Relaxed point defects in In7Ga5O18 (P-62m)

Each is one defect in a periodic cell, named by the atoms that it adds and removes. Nearby atoms may have rearranged, and its site needn't be the most stable one. Unless it was free, the lattice is the bulk crystal's, which may come from another functional.

One interstitial In atom (Ga15In22O54, charge +2, atomic moments summing to 0.7 μB), loosely relaxed in r2SCAN:
91
Lattice="8.7021 5.0241 0 0 10.0483 0 0 0 12.1523" pbc="T T T"
In 2.909 5.026 0.034
In 5.808 10.051 0.027
O 7.672 6.829 0.204
O 2.1 10.046 0.185
O 7.67 13.269 0.193
O 2.96 1.801 1.967
O 5.671 3.378 1.964
O 0.08 3.474 1.968
O 0.073 6.577 1.97
O 5.674 6.679 1.969
O 2.981 8.248 1.967
O 2.922 5.019 2.101
O 5.817 10.048 2.145
O 0.026 10.041 2.174
In 7.641 6.886 2.642
In 2.17 10.043 2.624
In 7.632 13.211 2.634
In 1.956 3.373 3.108
In 4.821 5.025 3.133
In 1.957 6.673 3.086
In 4.835 8.351 3.179
In 7.768 10.05 3.207
In 4.832 11.746 3.155
O 6.726 5.032 4.14
O 6.818 8.289 4.093
O 3.789 10.055 4.089
O 6.813 11.813 4.091
O 0.977 1.765 4.15
O 3.873 3.351 4.162
O 1.008 5.029 4.164
O 3.863 6.686 4.165
O 1.018 8.284 4.159
In 0.031 10.039 4.567
O 4.857 8.389 5.997
Ga 3.86 10.05 6.043
O 7.732 10.048 5.965
O 4.862 11.706 6.025
Ga 6.799 11.744 6.047
Ga 3.9 3.334 6.111
O 1.987 3.403 6.124
Ga 0.965 5.02 6.11
O 4.796 5.022 6.094
O 7.799 6.601 6.113
Ga 3.9 6.711 6.111
Ga 6.793 8.355 6.051
O 1.824 10.054 6.076
O 7.808 13.499 6.097
Ga 1.053 1.817 6.239
Ga 6.633 5.025 6.247
O 1.987 6.636 6.16
Ga 1.062 8.231 6.236
O 6.798 8.36 7.974
O 3.84 10.04 7.97
O 6.812 11.741 7.973
O 1.005 1.706 8.101
O 3.901 3.336 8.059
O 0.936 5.011 8.057
O 6.733 5.018 8.111
O 3.916 6.715 8.06
O 1.002 8.347 8.098
In 4.851 11.72 9.035
In 1.948 3.348 9.139
In 1.951 6.693 9.103
In 7.735 6.725 9.051
In 4.85 8.375 9.061
In 1.975 10.047 9.075
In 7.749 10.047 9.095
In 7.738 13.371 9.064
In 4.853 5.023 9.179
O 5.803 10.055 10.032
O 2.901 5.031 10.079
O 8.681 8.34 10.15
O 2.91 8.403 10.144
O 0.01 10.052 10.055
O 2.919 11.682 10.145
O 8.695 11.753 10.148
O 5.855 13.358 10.15
O 5.862 6.733 10.152
O 4.982 5.026 12.036
Ga 2.93 1.703 12.095
O 1.873 3.23 12.077
Ga 5.777 3.345 12.102
Ga 0.02 3.381 12.106
Ga 0.021 6.669 12.101
Ga 5.78 6.706 12.107
O 1.871 6.822 12.114
Ga 2.932 8.343 12.091
O 4.783 8.267 12.101
In 0.011 10.05 12.106
O 7.866 10.05 12.063
O 4.779 11.834 12.123

O in place of one Ga atom (Ga14In21O55, charge +1, atomic moments summing to 1.7 μB), loosely relaxed in r2SCAN:
90
Lattice="8.7021 5.0241 0 0 10.0483 0 0 0 12.1523" pbc="T T T"
In 0.001 0 0.014
Ga 5.802 3.356 0.021
O 1.877 6.844 0.006
Ga 2.909 8.389 0.03
In 5.812 10.063 0.043
Ga 2.915 11.703 0.057
O 7.661 13.277 0.124
O 1.873 3.194 0.187
O 4.778 8.236 0.167
O 5.748 3.351 2.025
O 0.007 6.626 1.98
O 5.851 6.577 1.987
O 8.625 8.381 2.001
O 0.031 0.019 2.112
O 2.932 5.045 2.07
O 2.864 8.434 2.069
O 5.761 10.075 2.147
O 2.966 11.572 2.148
In 4.865 8.241 2.835
In 1.916 3.325 2.947
In 7.724 13.357 2.95
In 1.911 6.685 3.068
In 7.725 6.693 3.125
In 7.752 10.036 3.145
In 4.848 4.998 3.166
In 4.859 11.771 3.22
In 1.876 10.022 3.299
O 0.946 1.786 4.109
O 3.783 3.366 4.123
O 0.999 4.976 4.113
O 6.796 4.973 4.14
O 3.873 6.727 4.115
O 0.888 8.264 4.1
O 6.707 8.35 4.125
O 6.823 11.744 4.111
O 4.047 9.745 4.299
O 4.121 9.581 5.689
O 1.698 10.049 5.78
O 4.931 11.908 5.886
O 4.82 5.033 6.016
Ga 3.786 6.622 6.048
O 7.751 10.066 6.001
Ga 0.956 1.684 6.082
Ga 3.855 3.365 6.102
Ga 0.966 5.019 6.057
Ga 6.767 5.024 6.075
O 1.903 6.688 6.062
O 7.727 6.71 6.051
Ga 0.937 8.368 6.066
O 4.804 8.401 6.077
Ga 6.868 8.399 6.054
Ga 6.78 11.74 6.096
O 1.927 3.356 6.198
O 7.731 13.394 6.209
O 0.954 1.63 8.026
O 3.915 3.365 8.044
O 0.928 5.064 8.024
O 6.739 5.069 8.022
O 3.887 6.717 7.978
O 1.036 8.409 8.024
O 6.757 8.388 7.984
O 6.744 11.669 8.043
O 3.845 10.124 8.177
In 1.927 3.345 8.95
In 4.835 8.373 9.03
In 7.738 13.394 8.951
In 4.863 5.033 9.117
In 1.929 6.733 9.059
In 7.73 6.719 9.078
In 7.758 10.062 9.14
In 1.93 10.07 9.174
In 4.841 11.778 9.163
O 2.882 5.03 10.039
O 0.042 3.341 10.131
O 5.787 6.75 10.135
O 0.004 6.759 10.14
O 5.798 10.02 10.1
O 8.672 15.053 10.069
O 2.871 1.75 10.173
O 2.955 8.361 10.165
O 5.863 13.404 10.15
In 2.897 5.02 12.129
O 4.974 5.018 12.067
Ga 0.009 6.708 12.131
Ga 5.814 6.675 12.119
O 7.666 6.823 12.108
O 7.887 10.049 12.073
O 2.084 10.052 12.095
O 4.76 11.856 12.133
Ga 8.7 8.368 12.15

O in place of one Ga atom (Ga14In21O55, charge -1), loosely relaxed in r2SCAN:
90
Lattice="8.7021 5.0241 0 0 10.0483 0 0 0 12.1523" pbc="T T T"
In 2.895 5.03 0.006
O 7.661 6.818 0.038
Ga 2.892 8.382 0.026
Ga 8.693 8.376 0.021
In 0.016 10.051 0.031
Ga 8.696 11.728 0.009
O 7.65 13.286 0.007
O 1.862 3.21 0.119
O 4.766 8.237 0.092
O 4.744 11.868 0.109
O 1.856 6.835 0.187
O 5.792 3.397 2
O 5.803 6.6 1.985
O 8.659 8.414 1.995
O 8.619 11.679 1.996
O 2.944 5 2.086
O 2.881 8.468 2.067
O 0.039 10.035 2.129
O 5.797 10.043 2.073
O 2.894 11.587 2.141
In 4.852 8.271 2.907
In 1.926 3.327 3.042
In 1.904 6.701 2.977
In 7.726 6.707 3.039
In 4.841 11.757 3.015
In 7.705 13.368 3.064
In 4.844 5.001 3.199
In 7.736 10.044 3.171
In 1.884 10.029 3.423
O 0.884 1.824 4.1
O 3.856 3.301 4.129
O 1 5.027 4.098
O 6.793 5.022 4.135
O 3.823 6.716 4.09
O 0.897 8.204 4.089
O 6.739 8.339 4.093
O 6.703 11.725 4.12
O 4.06 9.823 4.237
O 4.395 9.671 5.652
O 1.626 10.054 5.727
O 4.818 5.085 5.98
Ga 3.78 6.681 6.045
O 4.865 8.335 5.979
O 7.744 10.061 5.96
Ga 0.952 1.681 6.069
O 1.926 3.363 6.084
Ga 3.861 3.398 6.099
Ga 0.962 5.018 6.059
Ga 6.766 5.02 6.083
O 1.892 6.697 6.123
O 7.711 6.711 6.116
Ga 0.93 8.392 6.076
Ga 6.836 8.392 6.051
Ga 6.76 11.753 6.093
O 7.727 13.402 6.091
O 4.983 12.045 6.375
O 0.975 1.669 8.02
O 0.932 5.023 8.031
O 6.735 5.021 8.031
O 3.891 6.73 7.992
O 0.983 8.418 8.032
O 6.761 8.408 7.996
O 3.786 3.515 8.067
O 6.926 11.673 8.058
O 3.811 10.02 8.167
In 4.829 11.75 8.748
In 1.929 6.734 9.008
In 7.727 6.72 8.998
In 1.912 3.352 9.067
In 4.84 5.051 9.138
In 4.806 8.416 9.055
In 1.975 10.069 9.139
In 7.744 13.387 9.07
In 7.769 10.051 9.169
O 8.689 5.046 10.076
O 2.855 5.084 10.093
O 5.81 6.753 10.125
O 5.816 10.076 10.071
O 5.788 13.344 10.094
O 2.905 1.76 10.158
O 0.008 3.316 10.16
O 0.063 6.736 10.183
O 2.886 8.298 10.211
O 4.978 5.021 12.032
Ga 2.902 1.675 12.115
Ga 5.791 3.348 12.102
Ga 5.807 6.688 12.111
O 7.881 10.05 12.074
O 2.088 10.061 12.09
In 5.795 10.068 12.13

O in place of one Ga atom (Ga14In21O55, charge -3), loosely relaxed in r2SCAN:
90
Lattice="8.7021 5.0241 0 0 10.0483 0 0 0 12.1523" pbc="T T T"
In 0.02 0.012 0.03
Ga 2.885 1.718 0
O 1.837 3.277 0.03
In 2.9 5.058 0.03
Ga 2.886 8.391 0.014
Ga 8.682 8.393 0.021
Ga 8.679 11.725 0.04
O 7.662 13.298 0.01
O 7.65 6.821 0.061
O 4.743 8.238 0.08
O 4.77 11.884 0.145
O 1.84 6.855 0.184
O 2.812 1.723 1.959
O 5.818 3.464 1.98
O 5.773 6.665 2.006
O 8.652 8.447 1.984
O 8.618 11.677 2.005
O 2.94 5.042 2.088
O 2.883 8.48 2.094
O 0.031 10.036 2.126
O 5.794 10.036 2.064
In 4.815 11.824 2.866
In 1.919 6.714 3.017
In 7.722 6.726 3.014
In 1.916 3.357 3.056
In 4.832 8.327 3.067
In 7.705 13.376 3.094
In 4.854 5.042 3.215
In 7.708 10.05 3.213
In 1.85 10.045 3.41
O 0.875 1.831 4.093
O 3.854 3.369 4.096
O 0.992 5.036 4.113
O 6.808 5.044 4.144
O 3.821 6.669 4.14
O 0.892 8.207 4.098
O 6.816 8.307 4.124
O 6.693 11.755 4.094
O 3.687 10.652 4.169
O 4.359 9.497 4.742
O 1.576 10.022 5.769
O 7.749 10.059 5.949
O 4.838 4.981 6.024
Ga 0.978 1.661 6.088
O 1.935 3.349 6.088
Ga 3.875 3.325 6.068
Ga 0.97 5.018 6.1
Ga 6.774 5.025 6.104
Ga 3.864 6.639 6.1
O 1.92 6.683 6.123
Ga 6.815 8.349 6.078
Ga 0.947 8.356 6.111
Ga 6.758 11.727 6.071
O 7.727 13.384 6.091
O 7.771 6.68 6.176
O 4.989 11.973 6.398
O 5.109 7.898 6.472
O 1.032 1.644 8.06
O 3.79 3.444 8.086
O 0.946 5.008 8.063
O 6.74 5.004 8.056
O 3.769 6.555 8.096
O 0.973 8.388 8.064
O 6.971 8.46 8.064
O 3.775 10.002 8.1
O 6.946 11.669 8.066
In 4.859 8.346 8.732
In 4.837 11.694 8.721
In 7.76 6.709 8.99
In 1.928 3.324 9.112
In 1.912 6.712 9.074
In 7.742 13.381 9.067
In 4.829 5.01 9.161
In 2.005 10.035 9.176
In 7.779 10.053 9.224
O 5.773 10.055 10.027
O 2.847 5.035 10.138
O 8.691 5.037 10.086
O 5.817 6.765 10.087
O 5.798 13.332 10.113
O 2.936 1.725 10.197
O 0.021 3.296 10.195
O 0.049 6.735 10.215
O 2.881 8.299 10.206
O 4.991 5.045 12.03
Ga 5.807 3.367 12.092
Ga 5.797 6.721 12.09
O 2.085 10.065 12.096
In 5.753 10.054 12.095
O 7.842 10.059 12.055

O in place of one Ga atom (Ga14In21O55, charge +2, atomic moments summing to 2.6 μB), loosely relaxed in r2SCAN:
90
Lattice="8.7021 5.0241 0 0 10.0483 0 0 0 12.1523" pbc="T T T"
In 8.696 5.024 0.029
O 7.658 6.824 0.014
Ga 2.895 8.382 0.033
Ga 8.696 8.366 0.003
In 5.792 10.043 0.01
Ga 2.903 11.695 0.033
O 7.659 13.269 0.025
O 1.866 3.191 0.097
O 1.857 6.837 0.09
O 4.762 8.222 0.115
O 4.758 11.858 0.086
O 5.805 3.406 1.999
O 5.835 6.578 1.991
O 8.656 8.394 2.011
O 8.646 11.674 2.008
O 2.937 5.008 2.094
O 2.884 8.462 2.086
O 0.02 10.04 2.12
O 5.764 10.034 2.12
O 2.907 11.581 2.13
In 4.868 8.231 2.873
In 1.912 3.326 3.042
In 1.906 6.694 3.029
In 4.864 11.797 2.958
In 7.725 6.699 3.077
In 7.739 10.033 3.145
In 7.716 13.372 3.06
In 4.849 5.003 3.174
In 1.861 10.027 3.298
O 0.917 1.765 4.12
O 3.855 3.277 4.125
O 0.991 5.012 4.113
O 6.784 5.005 4.15
O 3.86 6.74 4.114
O 0.912 8.262 4.107
O 6.709 8.346 4.137
O 6.701 11.72 4.129
O 4.095 9.779 4.357
O 4.244 9.645 5.686
O 1.793 10.05 5.786
O 4.811 5.054 6.008
Ga 3.78 6.636 6.044
O 7.771 10.071 6.009
Ga 0.98 1.662 6.088
O 1.924 3.36 6.113
Ga 3.819 3.427 6.082
Ga 0.978 5.024 6.068
Ga 6.772 5.021 6.082
O 1.902 6.7 6.104
O 7.745 6.698 6.111
Ga 0.966 8.398 6.084
O 4.81 8.43 6.067
Ga 6.906 8.389 6.059
Ga 6.87 11.756 6.095
O 4.993 11.996 6.084
O 7.764 13.41 6.12
O 0.993 1.635 8.03
O 3.878 3.352 8.026
O 0.942 5.028 8.023
O 6.733 5.021 8.013
O 3.899 6.725 7.97
O 0.998 8.423 8.036
O 6.743 8.401 7.978
O 6.76 11.687 8.036
O 3.817 10.074 8.13
In 1.919 3.333 9.027
In 1.927 6.724 9.02
In 7.728 6.714 9.02
In 7.733 13.389 9.044
In 4.845 5.035 9.089
In 4.829 8.346 9.07
In 7.752 10.043 9.117
In 4.834 11.772 9.106
In 1.907 10.053 9.18
O 2.876 5.037 10.041
O 0.01 3.329 10.127
O 8.648 5.032 10.08
O 0.017 6.717 10.133
O 5.808 6.723 10.118
O 5.765 10.039 10.068
O 5.812 13.397 10.134
O 2.915 1.701 10.163
O 2.926 8.347 10.158
Ga 5.804 3.368 12.134
In 2.888 5.018 12.14
O 4.963 5.022 12.073
Ga 5.809 6.67 12.113
O 2.076 10.044 12.092
O 7.866 10.04 12.085
Ga 8.689 11.719 12.145

O in place of one Ga atom (Ga14In21O55, charge -2, atomic moments summing to 0.9 μB), loosely relaxed in r2SCAN:
90
Lattice="8.7021 5.0241 0 0 10.0483 0 0 0 12.1523" pbc="T T T"
Ga 2.889 1.7 0.001
In 2.892 5.049 0.032
Ga 8.683 8.384 0.028
In 0.015 10.05 0.022
Ga 8.683 11.72 0.035
O 7.66 13.287 0.021
O 1.844 3.248 0.114
O 7.656 6.815 0.064
O 4.749 8.226 0.137
O 1.849 6.863 0.223
O 4.762 11.881 0.162
O 5.812 3.484 1.971
O 5.791 6.598 1.983
O 8.636 8.443 2.002
O 2.839 11.686 2.029
O 8.605 11.659 2.008
O 2.947 5.034 2.099
O 2.885 8.513 2.127
O 0.028 10.033 2.116
O 5.747 10.049 2.091
In 4.847 8.26 2.939
In 4.825 11.861 2.854
In 1.906 3.352 3.044
In 1.905 6.707 3.005
In 7.722 6.712 3.02
In 7.703 13.371 3.072
In 7.697 10.046 3.237
In 4.847 5.037 3.253
In 1.834 10.039 3.381
O 0.886 1.816 4.093
O 3.848 3.341 4.1
O 0.996 5.029 4.113
O 6.815 5.029 4.145
O 3.824 6.727 4.118
O 0.884 8.2 4.094
O 6.755 8.291 4.101
O 6.67 11.767 4.091
O 3.728 10.607 4.329
O 4.62 9.658 4.653
O 1.607 10.018 5.747
O 7.733 10.043 5.915
O 4.83 5.014 5.977
Ga 0.965 1.651 6.09
O 1.93 3.34 6.09
Ga 3.868 3.348 6.091
Ga 0.964 5.008 6.089
Ga 6.773 5.013 6.102
O 1.925 6.679 6.127
Ga 3.862 6.667 6.102
Ga 6.786 8.343 6.08
Ga 0.945 8.354 6.103
Ga 6.76 11.729 6.078
O 7.731 13.382 6.103
O 7.748 6.683 6.155
O 5.005 8.06 6.376
O 4.993 12.001 6.41
O 0.931 5.005 8.048
O 1.013 1.639 8.051
O 3.792 3.476 8.086
O 6.729 5.004 8.052
O 3.816 6.579 8.088
O 0.985 8.393 8.056
O 6.925 8.436 8.057
O 3.771 10.029 8.119
O 6.952 11.65 8.063
In 4.839 11.714 8.731
In 4.84 8.376 8.786
In 1.92 6.707 9.045
In 7.751 6.705 9.002
In 1.922 3.327 9.091
In 7.746 13.372 9.054
In 4.833 5.017 9.194
In 1.999 10.044 9.182
In 7.776 10.041 9.226
O 5.773 10.048 10.043
O 2.825 5.041 10.138
O 8.689 5.027 10.081
O 5.821 6.773 10.105
O 5.806 13.313 10.106
O 2.926 1.744 10.203
O 0.032 3.296 10.199
O 0.065 6.73 10.215
O 2.904 8.29 10.2
O 4.978 5.031 11.983
Ga 5.806 3.363 12.085
Ga 5.803 6.699 12.081
Ga 2.894 8.387 12.143
O 2.087 10.057 12.091
In 5.758 10.053 12.108
O 7.842 10.051 12.063

O in place of one In atom (Ga15In20O55, charge +1, atomic moments summing to 1.7 μB), loosely relaxed in r2SCAN:
90
Lattice="8.7021 5.0241 0 0 10.0483 0 0 0 12.1523" pbc="T T T"
Ga 2.88 1.676 0.029
Ga 0.008 3.333 0.031
Ga 5.832 6.718 0.025
Ga 2.9 8.41 0.021
O 1.869 3.241 0.113
O 4.759 8.245 0.107
O 5.844 6.678 2.03
O 2.857 8.401 2.029
O 8.662 8.38 2.029
O 2.926 11.695 2.027
O 8.689 11.755 1.954
O 5.834 13.403 1.953
O 0.03 0.059 2.134
O 2.919 5.059 2.088
O 5.815 10.078 2.091
In 1.925 3.338 2.997
In 4.826 8.362 3.007
In 7.727 13.388 3.03
In 4.862 5.033 3.098
In 1.925 6.728 3.1
In 1.979 10.063 3.145
In 7.747 10.057 3.102
In 4.834 11.739 3.108
In 7.722 6.743 3.154
O 0.986 1.706 4.141
O 3.851 3.364 4.116
O 0.985 5.018 4.116
O 6.796 4.987 4.135
O 3.881 6.724 4.128
O 0.919 8.388 4.132
O 6.73 8.387 4.139
O 3.894 10.022 4.138
O 6.79 11.76 4.111
O 7.739 6.695 6.047
O 7.735 10.046 6.03
O 4.832 11.722 6.026
Ga 0.949 1.645 6.128
Ga 3.877 3.345 6.069
Ga 0.956 5.031 6.067
O 4.862 5.022 6.061
Ga 6.781 5.032 6.105
O 1.914 6.728 6.053
Ga 3.869 6.704 6.066
Ga 0.961 8.396 6.105
Ga 6.77 8.377 6.089
O 1.928 10.051 6.054
Ga 3.869 10.051 6.089
Ga 6.754 11.699 6.05
O 1.913 3.313 6.205
O 4.837 8.379 6.173
O 7.726 13.385 6.203
O 3.917 3.352 8.015
O 0.946 5.071 8.014
O 3.842 6.661 8
O 6.814 8.371 8.035
O 3.845 10.089 8.034
O 6.717 11.637 8.002
O 6.818 5.071 8.092
O 0.98 8.441 8.091
O 0.886 1.537 8.156
In 7.68 13.305 8.868
In 1.925 3.336 8.962
In 4.828 8.364 8.956
In 4.849 5.032 9.086
In 1.93 6.716 9.089
In 7.751 10.04 9.114
In 4.818 11.734 9.117
In 7.693 6.771 9.24
In 2.018 10.048 9.232
O 2.887 5 10.039
O 2.899 1.762 10.131
O 0.074 3.394 10.133
O 5.736 6.729 10.12
O 2.957 8.332 10.117
O 5.788 10.026 10.064
O 8.671 11.763 10.142
O 5.852 13.394 10.142
O 8.539 14.783 10.357
O 8.456 14.624 11.724
O 7.636 6.903 11.938
O 2.165 10.065 11.936
Ga 5.752 3.405 12.123
In 2.903 5.031 12.133
O 4.971 5.066 12.12
Ga 0.069 6.684 12.123
O 1.898 6.84 12.12
O 7.899 10.066 12.128
O 4.765 11.878 12.126
O 7.755 13.433 12.131
In 5.798 10.048 12.151

O in place of one In atom (Ga15In20O55, charge -1), loosely relaxed in r2SCAN:
90
Lattice="8.7021 5.0241 0 0 10.0483 0 0 0 12.1523" pbc="T T T"
O 1.905 6.834 0.045
O 4.757 8.231 0.008
Ga 2.903 8.411 0.023
In 5.806 10.025 0.007
Ga 2.889 11.711 0.014
O 4.785 11.863 0.029
O 7.573 7.054 0.296
O 5.821 3.38 1.96
O 0.075 3.513 2.043
O 5.674 6.646 2.038
O 2.888 8.429 2.022
O 2.896 11.711 2.003
O 8.662 11.755 1.958
O 2.928 5.027 2.093
O 0.06 10.035 2.137
O 5.832 10.041 2.097
In 7.745 6.724 2.752
In 1.917 6.735 3.019
In 4.831 11.741 3.013
In 7.758 13.454 3.03
In 1.934 3.346 3.092
In 4.814 8.355 3.088
In 1.902 10.07 3.138
In 4.848 5.028 3.179
In 7.76 10.069 3.172
O 0.956 1.746 4.147
O 3.866 3.316 4.132
O 6.774 5.028 4.134
O 6.781 8.302 4.079
O 3.876 10.065 4.124
O 6.759 11.782 4.099
O 1.025 5.077 4.162
O 3.805 6.723 4.156
O 0.966 8.297 4.177
O 4.831 5.015 6.004
Ga 6.768 5.023 6.045
Ga 6.769 8.356 6.033
O 1.926 10.047 6.009
O 7.726 10.034 5.951
Ga 6.756 11.701 6.039
Ga 0.956 1.647 6.086
Ga 3.871 3.342 6.082
Ga 0.959 5.021 6.087
Ga 3.869 6.692 6.082
Ga 0.971 8.382 6.107
O 4.837 8.377 6.081
Ga 3.852 10.042 6.087
O 4.83 11.708 6.111
O 1.922 3.323 6.178
O 1.928 6.701 6.244
O 7.74 6.692 6.167
O 7.728 13.375 6.161
O 3.906 3.381 8.008
O 0.901 4.995 8.03
O 6.757 5.012 8.022
O 3.939 6.649 8.01
O 6.776 8.416 7.998
O 3.818 10.029 8.048
O 6.766 11.621 7.994
O 0.961 1.529 8.128
O 0.974 8.475 8.082
In 7.693 13.309 8.901
In 1.924 3.319 9.014
In 1.938 6.704 8.96
In 7.705 6.724 8.986
In 4.839 8.347 9.029
In 4.821 11.72 9.012
In 4.861 5.012 9.155
In 7.751 10.027 9.183
In 2.012 10.023 9.415
O 2.866 5.023 10.031
O 2.963 1.801 10.103
O 0.024 6.737 10.109
O 5.871 6.712 10.12
O 2.957 8.219 10.097
O 8.7 8.312 10.13
O 5.775 10.04 10.066
O 5.838 13.349 10.11
O 8.537 14.854 10.248
O 8.181 14.761 11.641
O 2.25 10.056 11.801
O 4.974 5.043 12.008
O 7.906 10.115 12.029
O 1.874 3.235 12.148
Ga 0.015 3.375 12.148
Ga 5.787 3.385 12.127
In 2.906 5.025 12.138
Ga 0.073 6.744 12.112
Ga 5.836 6.703 12.148
O 7.721 13.399 12.058

O in place of one In atom (Ga15In20O55, charge -3), loosely relaxed in r2SCAN:
90
Lattice="8.7021 5.0241 0 0 10.0483 0 0 0 12.1523" pbc="T T T"
Ga 2.974 8.439 0.03
In 5.954 10.339 0.005
Ga 2.808 1.633 0.05
O 1.936 6.855 0.073
O 4.602 11.983 0.1
O 7.103 12.3 0.106
O 7.622 6.867 0.291
O 5.771 3.475 2.042
O 0.071 6.689 2.039
O 5.666 6.726 2.045
O 2.947 8.432 2.037
O 2.823 1.654 2.066
O 0.069 3.427 2.074
O 2.919 4.999 2.109
O 0.061 9.968 2.131
O 5.844 10.092 2.101
In 7.744 6.671 2.748
In 1.954 6.736 3.028
In 4.822 11.782 2.976
In 7.744 13.409 3.011
In 1.915 3.332 3.141
In 4.845 8.41 3.107
In 7.782 10.07 3.116
In 4.853 5.059 3.161
In 1.895 10.044 3.153
O 6.789 5.085 4.134
O 6.798 8.343 4.096
O 3.891 10.108 4.136
O 6.755 11.774 4.114
O 0.906 1.704 4.164
O 3.866 3.322 4.151
O 1.019 5.069 4.173
O 3.821 6.725 4.162
O 0.999 8.297 4.191
O 4.844 5.031 6.029
O 4.836 8.39 6.029
Ga 6.767 8.385 6.028
O 1.94 10.043 6.017
O 7.732 10.064 6.017
Ga 0.956 1.66 6.087
O 1.928 3.338 6.089
Ga 3.869 3.352 6.071
Ga 0.969 5.024 6.08
Ga 6.781 5.031 6.053
Ga 3.877 6.709 6.084
Ga 0.967 8.389 6.124
Ga 3.863 10.054 6.093
Ga 6.785 11.745 6.065
O 7.745 13.411 6.079
O 1.939 6.709 6.238
O 7.718 6.713 6.207
O 4.851 11.722 6.158
O 0.998 1.61 8.032
O 3.862 3.411 7.98
O 0.941 4.984 8.005
O 6.763 4.976 8.033
O 3.947 6.701 8.008
O 6.739 8.452 7.993
O 3.833 10.017 8.043
O 6.821 11.733 8.024
O 0.946 8.455 8.096
In 7.711 6.737 8.939
In 1.919 3.316 9.043
In 1.951 6.711 8.959
In 4.813 11.751 8.973
In 4.854 5.044 9.1
In 4.855 8.394 9.124
In 7.766 10.046 9.129
In 7.719 13.367 9.171
In 1.991 10.037 9.387
O 2.879 5.033 10.033
O 0.022 0.254 10.122
O 2.953 1.769 10.068
O 5.69 3.34 10.087
O 0.11 6.637 10.101
O 5.852 6.74 10.111
O 2.962 8.242 10.111
O 8.688 8.316 10.077
O 5.81 10.131 10.057
O 8.144 14.264 11.065
O 2.193 10.032 11.868
Ga 0 3.24 12.128
O 1.852 3.219 12.129
Ga 5.778 3.434 12.079
In 2.897 5.01 12.147
O 4.972 5.11 12.079
Ga 0.083 6.69 12.109
Ga 5.844 6.788 12.138
O 4.859 8.396 12.111
O 8.044 9.959 12.098

O in place of one In atom (Ga15In20O55, charge -5), loosely relaxed in r2SCAN:
90
Lattice="8.7021 5.0241 0 0 10.0483 0 0 0 12.1523" pbc="T T T"
Ga 0.011 3.38 0.049
Ga 5.794 3.374 0.03
Ga 0.018 6.687 0.04
Ga 5.781 6.684 0.043
In 5.721 10.045 0.044
In 2.851 5.042 0.087
O 4.958 5.025 0.053
Ga 2.943 8.568 0.245
Ga 2.939 11.558 0.167
O 3.87 10.077 0.896
O 3.003 2.126 1.958
O 0.012 3.376 2.016
O 8.329 5.022 2.029
O 0.013 6.672 2.014
O 3.02 7.96 2.012
O 5.775 13.35 2.04
O 5.781 6.722 2.052
O 2.849 5.031 2.167
O 6.005 10.033 2.156
In 4.735 11.647 3.024
In 4.82 5.012 3.086
In 7.741 6.696 3.116
In 4.765 8.417 3.079
In 7.732 13.388 3.108
In 1.91 3.309 3.207
In 1.909 6.741 3.205
In 7.79 10.048 3.184
O 0.821 1.847 4.234
O 3.896 3.37 4.215
O 0.961 5.024 4.213
O 6.686 5.013 4.197
O 3.899 6.659 4.224
O 0.815 8.204 4.228
O 6.758 8.34 4.18
O 4.065 10.048 4.214
O 6.752 11.739 4.172
Ga 0.956 1.666 6.078
Ga 3.858 3.337 6.134
Ga 6.729 5.016 6.09
Ga 3.855 6.689 6.134
Ga 0.947 8.375 6.072
Ga 6.742 8.35 6.096
O 1.928 10.043 6.11
Ga 3.868 10.048 6.089
O 7.732 10.042 6.141
Ga 6.735 11.728 6.087
O 1.945 3.366 6.151
Ga 0.977 5.022 6.162
O 4.796 5.009 6.225
O 1.939 6.677 6.153
O 7.695 6.68 6.172
O 4.82 8.342 6.16
O 4.824 11.746 6.154
O 7.685 13.396 6.178
O 0.967 1.691 8.028
O 6.757 5.031 7.997
O 0.955 8.361 8.018
O 6.734 8.39 8.043
O 3.884 10.061 8.043
O 3.827 3.32 8.101
O 0.986 5.024 8.096
O 3.83 6.712 8.081
O 6.73 11.7 8.052
In 4.834 5.027 9.015
In 7.709 6.714 9.024
In 7.713 13.387 9.012
In 1.926 10.048 9.078
In 7.737 10.05 9.068
In 1.918 3.319 9.214
In 1.92 6.736 9.197
In 4.805 8.351 9.183
In 4.814 11.755 9.227
O 8.618 5.03 10.005
O 5.854 3.46 10.069
O 2.922 5.035 10.117
O 5.834 6.617 10.077
O 2.868 8.43 10.094
O 8.654 8.371 10.109
O 5.821 10.039 10.077
O 2.859 11.662 10.133
O 8.667 11.729 10.114
O 4.798 11.992 11.815
O 4.769 8.11 11.876
O 1.847 3.216 11.99
O 1.856 6.881 12.029
O 1.772 10.041 11.996
In 8.517 5.033 12.142
O 7.615 6.907 12.111
O 7.856 10.058 12.091
O 7.625 13.209 12.104
